Relaxed structures from a DFT study of interstitial O near the interface of amorphous Al2O3 on amorphous InGa3Zn2O8

They can include metastable forms and reference structures, such as a clean host or a free molecule. Learned potentials proposed many of the starting structures, and made any amorphous part.

A periodic cell (Al52Ga30In10O159Zn20, charge -2), relaxed in r2SCAN:
271
Lattice="11 0 0 0 11 0 0 0 25.3497" pbc="T T T"
O 9.922 4.892 0.151
O 7.881 9.336 0.216
In 2.647 3.946 0.282
O 0.348 9.996 0.285
Ga 8.31 4.053 0.36
Zn 7.457 0.29 0.573
Zn 3.692 0.781 0.655
O 5.614 7.252 0.743
Ga 9.623 9.14 0.913
Ga 3.562 7.329 1.002
O 5.843 3.255 1.189
O 3.817 5.464 1.207
In 0.193 6.226 1.161
O 1.617 7.82 1.207
Ga 5.753 5.329 1.275
Zn 10.819 3.092 1.491
O 3.04 2.377 1.645
O 7.641 5.352 1.559
O 0.363 1.165 1.708
O 8.894 2.878 1.724
O 3.332 10.241 1.742
Zn 1.498 9.777 1.874
O 8.981 10.549 2.136
O 6.275 0.419 2.164
O 9.838 7.716 2.281
O 0.709 4.565 2.399
Ga 6.013 2.159 2.605
O 3.886 7.932 2.841
Zn 8.264 6.579 2.909
Ga 10.288 0.496 3.026
Zn 8.395 3.914 3.219
O 5.72 5.651 3.162
O 7.177 8.096 3.294
Ga 2.729 2.067 3.393
O 0.328 9.873 3.517
Ga 3.792 9.948 3.48
In 7.224 10.114 3.474
Ga 5.527 7.424 3.569
O 4.587 2.56 3.87
Ga 10.661 8.13 3.918
O 7.187 2.515 4.014
Zn 4.497 4.55 3.96
O 0.913 6.799 3.956
O 2.746 0.416 4.119
Ga 1.169 4.884 4.132
O 10.02 1.752 4.364
O 8.678 5.347 4.406
Zn 2.738 7.236 4.381
O 5.334 9.869 4.466
O 1.729 3.016 4.58
O 2.98 5.305 4.84
O 8.487 10.709 5.011
O 2.834 9.025 5.112
Zn 1.447 10.435 5.081
Ga 8.295 1.572 5.211
O 4.996 7.363 5.35
Ga 5.462 2.497 5.56
O 9.985 8.063 5.609
O 5.836 4.295 5.729
Zn 10.704 2.891 5.824
O 0.444 4.709 5.882
Ga 4.461 8.981 6.078
O 6.637 1.245 6.207
In 7.754 5.021 6.274
Zn 4.746 5.864 6.442
O 8.754 2.914 6.508
In 2.394 3.891 6.564
Zn 10.673 6.378 6.556
In 9.068 9.609 6.699
O 0.452 10.351 6.677
O 4.004 2.456 6.752
O 4.495 10.526 7.117
O 7.053 9.209 7.307
Ga 6.296 10.863 7.406
O 0.944 2.436 7.45
O 9.132 5.84 7.53
O 1.273 7.094 7.468
Zn 1.542 0.571 7.749
O 6.25 6.078 7.695
Ga 0.799 8.792 7.725
O 3.586 5.12 7.812
O 4.111 8.134 7.932
O 8.83 0.29 8.11
Ga 4.436 1.947 8.458
In 8.01 2.244 8.457
O 10.072 8.879 8.48
Zn 2.816 6.745 8.71
O 6.109 1.187 8.76
In 6.126 7.87 8.829
O 1.934 9.68 8.827
Ga 3.818 9.844 8.827
O 3.132 0.806 8.979
O 7.098 4.027 9.041
Ga 5.406 4.867 8.956
Ga 0.341 2.736 9.2
Zn 8.757 5.132 9.26
O 9.628 3.248 9.535
O 4.494 3.319 9.686
O 0.188 0.919 9.79
O 1.587 3.946 9.838
O 5.457 9.72 9.753
Ga 9.559 10.94 9.804
Ga 9.476 7.916 9.913
O 4.858 6.315 10.02
O 7.745 7.376 10.028
Zn 1.834 0.084 10.383
O 10.009 6.239 10.419
Zn 6.317 0.257 10.595
O 8.2 1.008 10.61
O 2.031 6.945 10.6
Ga 3.064 3.344 10.831
O 9.801 9.476 11.001
In 0.709 5.391 11.191
O 2.967 9.799 11.241
O 2.458 1.741 11.539
In 9.177 2.584 11.678
Zn 7.883 6.299 11.734
Ga 4.477 6.346 11.812
Ga 2.202 8.282 11.881
O 5.315 1.015 12.085
O 10.993 3.538 12.077
O 8.194 4.434 12.13
O 3.531 4.668 12.058
Zn 3.675 0.141 12.483
O 6.12 6.858 12.463
O 10.305 1.028 12.824
Ga 1.081 1.497 12.803
Ga 9.875 9.104 12.849
O 3.52 7.492 12.968
O 8.545 7.812 12.99
O 0.655 8.333 12.996
O 0.686 5.646 13.293
Ga 6.207 1.831 13.425
O 1.994 10.997 13.492
O 8.05 2.088 13.629
Ga 6.787 8.216 13.56
O 6.005 3.644 13.682
Al 0.187 4.056 13.85
Zn 4.123 4.089 13.763
Al 7.847 4.068 13.823
O 6.616 10.013 13.79
O 1.408 2.769 14.021
Al 0.748 7.066 14.272
O 9.74 10.002 14.449
Ga 9.468 0.92 14.587
O 9.558 4.011 14.579
O 7.528 5.581 14.786
Al 3.796 7.504 14.831
O 4.24 5.69 14.989
O 5.556 1.328 15.134
O 5.818 7.588 15.104
O 3.457 9.3 15.108
Al 2.08 10.449 15.151
O 2.141 6.816 15.263
O 10.386 7.266 15.334
Al 6.522 10.812 15.334
O 3.346 3.415 15.507
Al 5.911 5.763 15.62
Al 8.826 6.466 15.708
Al 1.529 2.504 15.801
O 0.874 4.296 15.813
Al 2.575 5.127 15.829
O 8.116 0.348 15.92
O 10.598 1.902 15.853
O 2.347 0.95 16.023
Al 10.007 8.977 15.956
O 0.737 9.636 16.031
O 8.327 8.186 16.082
Al 4.845 2.673 16.168
Al 9.871 3.547 16.366
O 5.877 4.1 16.479
O 5.812 9.76 16.527
Al 6.669 8.178 16.751
Al 4.149 9.335 16.783
O 8.182 2.845 16.928
O 9.077 5.166 16.911
O 4.117 7.61 16.987
O 6.772 6.331 17.174
Al 7.411 4.398 17.349
Al 8.058 1.188 17.492
O 4.402 1.905 17.647
O 2.678 5.283 17.572
O 2.948 10.189 17.607
O 1.654 2.577 17.746
Al 1.215 9.614 17.774
Al 2.772 1.012 17.904
Al 2.952 6.951 18.128
O 10.3 9.118 18.106
O 10.433 3.47 18.18
O 1.504 7.947 18.231
O 6.647 0.562 18.325
Al 1.329 4.333 18.356
O 9.495 0.837 18.462
Al 0.044 1.819 18.547
O 6.986 8.481 18.469
O 1.005 0.226 18.565
O 0.25 5.724 18.562
Al 7.374 6.787 18.948
Al 9.607 5.043 18.953
Al 10.873 7.419 18.985
O 7.665 4.711 19.07
O 9.119 6.833 19.092
Al 5.24 1.48 19.184
Al 9.602 10.283 19.345
O 4.763 9.279 19.504
Al 6.484 9.933 19.467
O 3.456 0.896 19.647
O 3.589 6.753 19.732
O 6.051 6.344 20.032
O 6.074 2.792 20.109
O 2.027 4.249 20.052
O 8.114 10.149 20.207
O 0.604 1.933 20.253
Al 1.153 0.173 20.467
Al 6.238 4.591 20.477
Al 5.011 7.777 20.532
O 5.713 0.324 20.555
O 2.216 9.717 20.558
Al 3.916 10.413 20.65
O 9.956 4.681 20.686
O 0.309 7.462 20.697
Al 3.093 5.477 20.818
O 10.597 10.34 20.763
Al 1.447 3.06 21.281
O 4.511 4.55 21.348
O 6.446 8.607 21.288
Al 6.683 1.557 21.497
Al 1.861 8.162 21.53
Al 0.261 5.784 21.622
O 8.36 2.139 21.743
O 3.778 8.238 21.828
Al 8.895 3.907 21.87
O 7.346 4.814 21.903
O 2.023 6.327 21.906
Al 7.748 9.575 21.864
O 1.164 0.413 22.25
O 2.854 2.404 22.178
O 0.752 4.13 22.435
O 4.022 10.893 22.488
Al 4.298 3.316 22.602
Al 10.764 10.216 22.596
O 7.08 0.032 22.703
O 9.23 9.051 22.716
O 5.765 2.368 22.776
Al 2.627 0.832 23.027
O 10.167 6.052 22.966
O 0.972 8.87 23.038
O 5.221 6.406 23.324
Al 6.757 5.671 23.374
Al 4.346 7.876 23.439
Al 8.878 1.744 23.482
O 9.468 3.438 23.482
Al 5.489 10.79 23.518
Al 9.428 7.473 23.586
O 10.147 0.534 23.851
O 7.744 7.042 24.022
O 5.557 9.093 24.042
Al 10.993 4.328 24.095
O 4.207 3.434 24.346
O 6.824 4.366 24.568
O 3.052 8.043 24.628
O 2.23 0.644 24.694
Al 5.916 2.661 24.696
O 7.697 1.87 24.808
Al 1.226 8.463 24.787
O 5.304 0.862 24.915
O 1.332 5.352 24.898
O 0.624 2.765 25.012
O 10.41 7.807 25.03
Al 6.701 8.139 25.023
Al 0.523 0.911 25.203

A periodic cell (Al52Ga30In10O159Zn20), relaxed in r2SCAN:
271
Lattice="11 0 0 0 11 0 0 0 25.3497" pbc="T T T"
Ga 8.356 3.677 0.056
O 7.881 9.36 0.206
O 0.3 9.925 0.28
In 2.572 3.939 0.384
O 9.079 5.41 0.636
Zn 7.511 0.281 0.697
Zn 3.618 0.724 0.664
O 5.646 7.198 0.753
Ga 9.592 9.1 0.93
Ga 3.506 7.316 0.99
Ga 5.733 5.259 1.056
O 3.78 5.456 1.132
O 5.813 3.214 1.197
O 1.559 7.755 1.195
In 0.062 6.235 1.267
O 8.991 2.882 1.597
O 7.978 5.471 1.641
O 0.352 1.019 1.735
O 2.984 2.336 1.663
Zn 10.926 2.906 1.671
O 3.308 10.169 1.732
Zn 1.468 9.745 1.88
O 8.966 10.543 2.143
O 6.251 0.386 2.184
O 9.854 7.757 2.342
O 0.682 4.516 2.38
Ga 6.012 2.129 2.626
O 3.902 7.864 2.78
O 5.886 5.542 2.945
Ga 10.278 0.408 3.122
Zn 8.468 3.897 3.137
Zn 8.368 6.654 3.225
O 7.178 8.107 3.204
Ga 2.781 2.045 3.44
Ga 5.567 7.322 3.382
Ga 3.808 9.902 3.465
In 7.224 10.109 3.538
O 0.374 9.856 3.564
O 4.618 2.547 3.875
O 7.283 2.516 3.907
O 0.952 6.75 3.878
Zn 4.662 4.57 3.953
Ga 10.75 8.123 3.968
O 2.801 0.384 4.122
Ga 1.214 4.84 4.119
O 10.041 1.816 4.306
Zn 2.792 7.169 4.353
O 8.725 5.251 4.455
O 5.348 9.847 4.45
O 1.733 2.984 4.577
O 3.046 5.241 4.748
O 2.881 8.965 5.049
O 8.614 10.719 4.963
Zn 1.541 10.416 5.132
Ga 8.315 1.587 5.173
O 5.048 7.281 5.198
Ga 5.433 2.469 5.59
O 9.976 8.011 5.601
O 5.864 4.265 5.674
Zn 10.707 2.893 5.847
O 0.486 4.705 5.865
Ga 4.529 8.905 6.013
O 6.631 1.179 6.076
In 7.775 4.953 6.338
Zn 4.775 5.878 6.417
O 8.757 2.868 6.515
In 2.407 3.882 6.568
Zn 10.701 6.349 6.596
In 9.117 9.604 6.703
O 0.491 10.305 6.682
O 3.998 2.438 6.761
O 4.497 10.486 7.037
O 7.075 9.204 7.224
Ga 6.287 10.845 7.343
O 1.336 7.064 7.428
O 0.946 2.439 7.452
O 9.179 5.777 7.552
O 6.279 6.068 7.654
Ga 0.84 8.746 7.749
Zn 1.498 0.561 7.79
O 3.629 5.106 7.774
O 4.169 8.09 7.835
O 8.88 0.262 8.114
Ga 4.44 1.934 8.47
In 8.045 2.208 8.488
O 10.105 8.809 8.454
O 6.126 1.173 8.688
Zn 2.862 6.724 8.709
Ga 3.841 9.82 8.738
In 6.166 7.862 8.791
O 3.146 0.769 8.946
Ga 5.424 4.857 8.931
O 1.979 9.618 8.85
O 7.118 4.017 8.964
Ga 0.362 2.743 9.216
Zn 8.78 5.12 9.298
O 9.644 3.233 9.551
O 4.516 3.312 9.679
O 5.471 9.713 9.677
O 0.235 0.899 9.758
O 1.61 3.961 9.824
Ga 9.584 10.949 9.825
Ga 9.496 7.906 9.916
O 4.86 6.315 9.978
O 7.765 7.354 9.999
Zn 1.888 0.07 10.391
O 10.025 6.235 10.445
Zn 6.307 0.243 10.565
O 8.199 1.019 10.585
O 2.053 6.949 10.587
Ga 3.084 3.354 10.825
O 9.813 9.475 10.989
In 0.739 5.397 11.198
O 2.998 9.798 11.272
O 2.464 1.758 11.524
In 9.171 2.591 11.69
Zn 7.893 6.313 11.739
Ga 4.482 6.357 11.781
Ga 2.206 8.287 11.875
O 3.539 4.682 12.043
O 5.321 1.024 12.054
O 0.007 3.535 12.067
O 8.194 4.443 12.126
O 6.12 6.878 12.434
Zn 3.685 0.153 12.499
O 10.3 1.04 12.811
Ga 1.075 1.535 12.781
Ga 9.88 9.112 12.846
O 3.518 7.48 12.953
O 8.54 7.831 12.978
O 0.656 8.338 12.992
O 0.686 5.649 13.301
Ga 6.199 1.851 13.4
O 1.98 0.033 13.474
Ga 6.778 8.232 13.543
O 8.044 2.102 13.623
O 5.997 3.662 13.673
Al 0.171 4.063 13.84
Zn 4.117 4.114 13.759
Al 7.837 4.084 13.822
O 6.6 10.029 13.769
O 1.384 2.781 14.036
Al 0.741 7.074 14.275
O 9.738 10.015 14.444
Ga 9.465 0.93 14.58
O 9.552 4.021 14.584
O 7.521 5.597 14.788
Al 3.783 7.505 14.797
O 4.232 5.703 14.993
O 5.543 1.349 15.112
O 5.801 7.61 15.089
O 3.425 9.305 15.077
Al 2.05 10.463 15.119
O 2.135 6.826 15.266
O 10.376 7.277 15.334
Al 6.51 10.834 15.307
O 3.333 3.429 15.505
Al 5.902 5.784 15.617
Al 8.814 6.484 15.713
Al 1.526 2.506 15.808
Al 2.571 5.14 15.84
O 8.101 0.364 15.909
O 10.583 1.902 15.875
O 0.865 4.297 15.867
O 2.343 0.943 16.025
Al 9.995 8.988 15.951
O 0.733 9.643 16.026
O 8.31 8.204 16.08
Al 4.841 2.693 16.153
Al 9.872 3.565 16.371
O 5.869 4.121 16.476
O 5.795 9.798 16.515
Al 6.643 8.206 16.734
Al 4.128 9.355 16.725
O 8.173 2.868 16.943
O 9.064 5.182 16.924
O 4.131 7.643 17.007
O 6.754 6.363 17.176
Al 7.394 4.419 17.353
Al 8.062 1.207 17.471
O 4.402 1.932 17.642
O 2.677 5.304 17.586
O 2.974 10.19 17.636
O 1.649 2.567 17.752
Al 1.225 9.617 17.759
Al 2.777 1.016 17.896
Al 2.962 6.974 18.137
O 10.286 9.114 18.095
O 10.425 3.471 18.188
O 1.5 7.954 18.235
O 6.638 0.608 18.326
Al 1.304 4.339 18.321
O 9.467 0.817 18.475
Al 0.03 1.804 18.519
O 6.964 8.535 18.458
O 1.002 0.213 18.564
O 0.232 5.728 18.585
Al 7.36 6.833 18.926
Al 9.579 5.053 18.952
Al 10.861 7.431 18.965
O 7.626 4.759 19.079
O 9.104 6.857 19.093
Al 5.226 1.54 19.186
Al 9.562 10.248 19.336
Al 6.485 10.049 19.38
O 4.828 9.337 19.627
O 3.492 0.925 19.652
O 3.573 6.794 19.762
O 2.014 4.24 20.036
O 6.05 2.89 20.105
O 6.066 6.426 20.071
O 0.578 1.898 20.236
O 8.07 10.083 20.225
Al 1.101 0.147 20.462
Al 6.244 4.682 20.494
O 5.791 0.433 20.604
Al 5.016 7.821 20.62
O 2.214 9.733 20.578
O 9.903 4.689 20.688
O 0.291 7.48 20.689
Al 3.897 10.46 20.666
Al 3.055 5.491 20.805
O 10.554 10.314 20.759
Al 1.443 3.026 21.212
Al 6.649 1.776 21.447
O 4.482 4.593 21.369
Al 1.845 8.143 21.529
Al 0.173 5.806 21.572
O 6.368 8.568 21.585
O 8.336 2.277 21.871
O 1.937 6.259 21.92
O 3.711 8.203 21.872
Al 7.728 9.544 21.888
O 7.296 4.85 21.991
Al 8.93 4.09 22.056
O 2.815 2.407 22.192
O 1.121 0.391 22.26
O 0.624 4.01 22.381
O 4.029 10.914 22.487
Al 4.235 3.364 22.618
Al 10.741 10.16 22.58
O 9.218 9.022 22.715
O 7.215 0.081 22.837
O 5.727 2.431 22.816
O 9.971 5.997 22.863
Al 2.592 0.811 23.029
O 0.942 8.828 23.039
Al 8.572 1.353 23.407
Al 6.679 5.733 23.419
O 5.118 6.39 23.422
Al 4.32 7.906 23.471
Al 5.489 10.802 23.529
Al 9.362 7.445 23.579
O 10.055 0.464 23.846
O 9.367 3.587 23.787
Al 0.104 4.009 24.029
O 7.676 7.086 24.029
O 5.49 9.137 24.14
O 4.095 3.448 24.373
O 2.999 8.016 24.639
O 2.175 0.582 24.69
Al 5.755 2.638 24.74
O 6.706 4.475 24.726
O 7.617 1.887 24.835
Al 1.171 8.415 24.787
O 5.218 0.877 24.907
O 0.989 5.182 25.012
O 10.373 7.734 25.019
O 0.559 2.631 25.064
Al 6.677 8.173 25.055
Al 0.46 0.786 25.213

A periodic cell (Al52Ga30In10O159Zn20), relaxed in r2SCAN:
271
Lattice="11 0 0 0 11 0 0 0 25.3497" pbc="T T T"
Ga 8.356 3.677 0.057
O 7.881 9.36 0.206
O 0.299 9.924 0.28
In 2.572 3.939 0.384
O 9.079 5.409 0.638
Zn 7.513 0.281 0.698
Zn 3.618 0.723 0.664
O 5.646 7.199 0.756
Ga 9.592 9.099 0.93
Ga 3.506 7.316 0.991
Ga 5.733 5.259 1.056
O 3.779 5.456 1.133
O 5.813 3.214 1.198
O 1.558 7.754 1.195
In 0.061 6.234 1.266
O 8.99 2.882 1.597
O 7.976 5.471 1.642
O 0.352 1.018 1.736
O 2.984 2.335 1.663
Zn 10.925 2.905 1.672
O 3.308 10.169 1.732
Zn 1.468 9.745 1.88
O 8.966 10.542 2.144
O 6.252 0.385 2.183
O 9.854 7.756 2.342
O 0.682 4.516 2.38
Ga 6.012 2.128 2.626
O 3.901 7.864 2.781
O 5.885 5.541 2.945
Ga 10.278 0.407 3.122
Zn 8.467 3.897 3.136
Zn 8.368 6.654 3.226
O 7.178 8.107 3.206
Ga 2.781 2.044 3.44
Ga 5.567 7.322 3.381
Ga 3.808 9.902 3.465
In 7.224 10.108 3.538
O 0.374 9.855 3.564
O 4.618 2.546 3.875
O 7.283 2.515 3.908
O 0.953 6.749 3.88
Zn 4.661 4.568 3.952
Ga 10.75 8.122 3.967
O 2.8 0.383 4.122
Ga 1.215 4.84 4.119
O 10.042 1.815 4.306
Zn 2.792 7.169 4.355
O 8.726 5.25 4.455
O 5.347 9.848 4.451
O 1.733 2.983 4.577
O 3.046 5.24 4.748
O 8.614 10.719 4.963
O 2.881 8.965 5.051
Zn 1.541 10.415 5.132
Ga 8.316 1.587 5.173
O 5.047 7.282 5.197
Ga 5.435 2.468 5.589
O 9.976 8.009 5.6
O 5.865 4.265 5.674
Zn 10.709 2.892 5.846
O 0.487 4.705 5.866
Ga 4.529 8.906 6.013
O 6.634 1.179 6.078
In 7.777 4.952 6.337
Zn 4.777 5.878 6.415
O 8.759 2.868 6.514
In 2.408 3.881 6.567
Zn 10.702 6.348 6.596
In 9.118 9.604 6.702
O 0.49 10.304 6.682
O 4 2.438 6.76
O 4.498 10.487 7.038
O 7.077 9.203 7.224
Ga 6.289 10.845 7.343
O 1.337 7.064 7.428
O 0.948 2.438 7.452
O 9.18 5.777 7.552
O 6.279 6.068 7.652
Ga 0.841 8.746 7.748
Zn 1.498 0.56 7.79
O 3.631 5.106 7.774
O 4.17 8.09 7.835
O 8.88 0.261 8.114
Ga 4.441 1.933 8.469
In 8.045 2.208 8.487
O 10.106 8.808 8.453
O 6.127 1.173 8.688
Zn 2.864 6.724 8.709
Ga 3.842 9.821 8.738
In 6.167 7.862 8.79
O 1.98 9.619 8.848
O 3.147 0.769 8.947
Ga 5.424 4.857 8.929
O 7.119 4.017 8.962
Ga 0.363 2.742 9.215
Zn 8.781 5.12 9.298
O 9.644 3.233 9.55
O 4.517 3.312 9.678
O 5.473 9.713 9.677
O 0.235 0.899 9.757
O 1.611 3.96 9.824
Ga 9.584 10.949 9.825
Ga 9.496 7.905 9.915
O 4.86 6.314 9.977
O 7.765 7.353 9.999
Zn 1.889 0.07 10.391
O 10.027 6.235 10.444
Zn 6.307 0.243 10.565
O 8.199 1.019 10.585
O 2.054 6.949 10.586
Ga 3.084 3.354 10.825
O 9.813 9.475 10.988
In 0.74 5.397 11.197
O 2.999 9.797 11.271
O 2.464 1.757 11.524
In 9.172 2.592 11.689
Zn 7.891 6.313 11.739
Ga 4.482 6.357 11.78
Ga 2.206 8.287 11.874
O 3.538 4.682 12.042
O 5.321 1.024 12.053
O 0.007 3.535 12.067
O 8.193 4.443 12.125
O 6.119 6.878 12.434
Zn 3.684 0.153 12.499
O 10.3 1.039 12.81
Ga 1.075 1.534 12.78
Ga 9.879 9.112 12.845
O 3.517 7.48 12.952
O 8.539 7.832 12.976
O 0.656 8.337 12.991
O 0.686 5.649 13.3
Ga 6.199 1.851 13.4
O 1.98 0.032 13.473
Ga 6.777 8.233 13.542
O 8.043 2.102 13.622
O 5.997 3.662 13.672
Al 0.171 4.063 13.84
Zn 4.117 4.114 13.758
Al 7.837 4.084 13.821
O 6.599 10.029 13.769
O 1.385 2.781 14.035
Al 0.74 7.074 14.274
O 9.738 10.015 14.443
Ga 9.464 0.93 14.579
O 9.552 4.021 14.582
O 7.521 5.597 14.787
Al 3.782 7.505 14.796
O 4.232 5.703 14.992
O 5.543 1.349 15.111
O 5.8 7.61 15.088
O 3.425 9.305 15.076
Al 2.049 10.463 15.118
O 2.135 6.826 15.265
O 10.375 7.277 15.333
Al 6.51 10.834 15.307
O 3.333 3.429 15.504
Al 5.902 5.785 15.616
Al 8.813 6.484 15.712
Al 1.526 2.506 15.807
Al 2.571 5.14 15.839
O 8.1 0.363 15.908
O 10.582 1.902 15.873
O 0.865 4.297 15.864
O 2.343 0.943 16.024
Al 9.995 8.988 15.95
O 0.732 9.643 16.026
O 8.31 8.204 16.079
Al 4.84 2.693 16.152
Al 9.871 3.564 16.37
O 5.869 4.121 16.475
O 5.794 9.798 16.514
Al 6.642 8.206 16.733
Al 4.127 9.355 16.724
O 8.173 2.868 16.942
O 9.063 5.182 16.923
O 4.131 7.643 17.007
O 6.753 6.363 17.175
Al 7.394 4.419 17.352
Al 8.062 1.207 17.47
O 4.401 1.933 17.641
O 2.676 5.304 17.585
O 2.973 10.19 17.635
O 1.648 2.567 17.751
Al 1.224 9.617 17.759
Al 2.777 1.016 17.895
Al 2.962 6.973 18.137
O 10.286 9.114 18.094
O 10.424 3.471 18.186
O 1.5 7.954 18.234
O 6.638 0.609 18.325
Al 1.304 4.339 18.321
O 9.466 0.817 18.475
Al 0.029 1.804 18.519
O 6.964 8.535 18.457
O 1.002 0.213 18.564
O 0.231 5.728 18.585
Al 7.359 6.833 18.925
Al 9.578 5.053 18.952
Al 10.861 7.431 18.964
O 7.625 4.759 19.078
O 9.103 6.857 19.091
Al 5.226 1.54 19.186
Al 9.561 10.247 19.336
Al 6.484 10.05 19.378
O 4.828 9.337 19.628
O 3.491 0.925 19.651
O 3.572 6.793 19.762
O 2.013 4.24 20.037
O 6.049 2.891 20.105
O 6.066 6.426 20.07
O 0.578 1.898 20.235
O 8.069 10.082 20.225
Al 1.101 0.147 20.462
Al 6.243 4.683 20.494
O 5.791 0.434 20.604
Al 5.016 7.82 20.62
O 2.214 9.733 20.578
O 9.903 4.688 20.687
O 0.291 7.48 20.688
Al 3.897 10.461 20.666
Al 3.055 5.491 20.805
O 10.554 10.314 20.759
Al 1.442 3.025 21.213
Al 6.649 1.777 21.447
O 4.482 4.594 21.37
Al 1.844 8.143 21.528
Al 0.173 5.806 21.571
O 6.367 8.566 21.587
O 8.336 2.278 21.873
O 1.935 6.258 21.92
O 3.71 8.202 21.873
Al 7.727 9.543 21.888
O 7.296 4.851 21.991
Al 8.931 4.093 22.057
O 2.815 2.407 22.193
O 1.12 0.391 22.259
O 0.622 4.009 22.381
O 4.029 10.913 22.487
Al 4.235 3.364 22.618
Al 10.741 10.159 22.58
O 9.217 9.022 22.715
O 7.215 0.08 22.838
O 5.726 2.432 22.816
O 9.967 5.997 22.86
Al 2.592 0.811 23.029
O 0.942 8.828 23.039
Al 8.571 1.351 23.407
Al 6.679 5.733 23.419
O 5.117 6.39 23.425
Al 4.319 7.905 23.472
Al 5.489 10.801 23.529
Al 9.361 7.444 23.578
O 10.055 0.463 23.846
O 9.367 3.59 23.788
Al 0.104 4.006 24.03
O 7.675 7.085 24.03
O 5.489 9.136 24.142
O 4.094 3.448 24.373
O 2.998 8.015 24.639
O 2.174 0.581 24.69
Al 5.754 2.638 24.74
O 6.706 4.474 24.727
O 7.617 1.886 24.835
Al 1.171 8.414 24.787
O 5.218 0.877 24.907
O 0.989 5.18 25.011
O 10.373 7.733 25.018
O 0.559 2.629 25.065
Al 6.677 8.172 25.056
Al 0.46 0.784 25.213
